Relaxed point defects in Pr23Pt7Mg4 (P63mc)

Each is one defect in a periodic cell, named by the atoms that it adds and removes. Nearby atoms may have rearranged, and its site needn't be the most stable one. Unless it was free, the lattice is the bulk crystal's, which may come from another functional.

One interstitial H atom (HMg8Pr46Pt14, net moment 0.9 μB), relaxed in r2SCAN with the lattice free:
69
Lattice="10.213 0.0049 -0.0077 5.1022 -8.8416 -0.0116 0.0174 -0.0201 -23.1686" pbc="T T T"
Pt 13.144 -7.606 -21.704
Pt 7.248 -7.515 -21.718
Pt 10.23 -2.534 -21.71
Pr 10.198 -8.22 -21.197
Pr 8.277 -4.777 -21.201
Pr 12.158 -4.808 -21.196
H 3.949 -1.445 -21.197
Pr 5.088 -6.545 -20.04
Pr 8.238 -1.164 -20.05
Pr 1.961 -1.107 -20.042
Pr 5.091 -2.933 -19.823
Pt 2.897 -4.227 -18.286
Pt 7.335 -4.216 -18.303
Pt 5.114 -0.379 -18.227
Pr 8.266 -7.019 -18.077
Pr 12.166 -7.028 -18.069
Pr 10.22 -3.662 -18.066
Mg 15.311 -8.831 -17.363
Pr 5.114 -5.26 -16.623
Pr 3.099 -1.785 -16.603
Pr 7.125 -1.795 -16.602
Pr 10.211 -8.073 -14.927
Pr 8.334 -4.811 -14.912
Pr 12.104 -4.8 -14.924
Mg 6.715 -7.912 -14.762
Mg 13.721 -7.912 -14.774
Pt 5.116 -2.955 -14.786
Mg 10.219 -1.856 -14.759
Pr 5.118 -5.193 -12.823
Pr 3.175 -1.836 -12.816
Pr 7.056 -1.834 -12.82
Pr 8.347 -6.986 -11.796
Pr 12.105 -6.982 -11.809
Pr 10.224 -3.737 -11.794
Pr 5.115 -8.849 -11.654
Pt 5.114 -6.328 -10.105
Pt 2.198 -1.265 -10.099
Pt 8.043 -1.266 -10.104
Pr 3.164 -4.084 -9.616
Pr 7.072 -4.082 -9.618
Pr 5.123 -0.697 -9.615
Pr 7.1 -7.704 -8.463
Pr 13.344 -7.701 -8.469
Pr 10.229 -2.292 -8.461
Pr 10.224 -5.897 -8.266
Pt 10.223 -8.454 -6.723
Pt 8.013 -4.627 -6.712
Pt 12.436 -4.626 -6.71
Pr 5.117 -5.206 -6.505
Pr 3.174 -1.833 -6.497
Pr 7.069 -1.833 -6.503
Mg 0.018 -0.012 -5.781
Pr 8.217 -7.066 -5.043
Pr 12.226 -7.068 -5.046
Pr 10.226 -3.586 -5.038
Pr 3.234 -4.063 -3.362
Pr 7.01 -4.055 -3.354
Pr 5.115 -0.791 -3.351
Mg 5.12 -7.009 -3.204
Pt 10.22 -5.905 -3.221
Mg 1.63 -0.948 -3.18
Mg 8.629 -0.937 -3.207
Pr 8.298 -7.063 -1.254
Pr 12.158 -7.035 -1.249
Pr 10.242 -3.68 -1.249
Pr 7.067 -1.871 -0.273
Pr 5.129 -5.16 -0.236
Pr 3.31 -1.935 -0.15
Pr 0.025 -0.009 -0.077
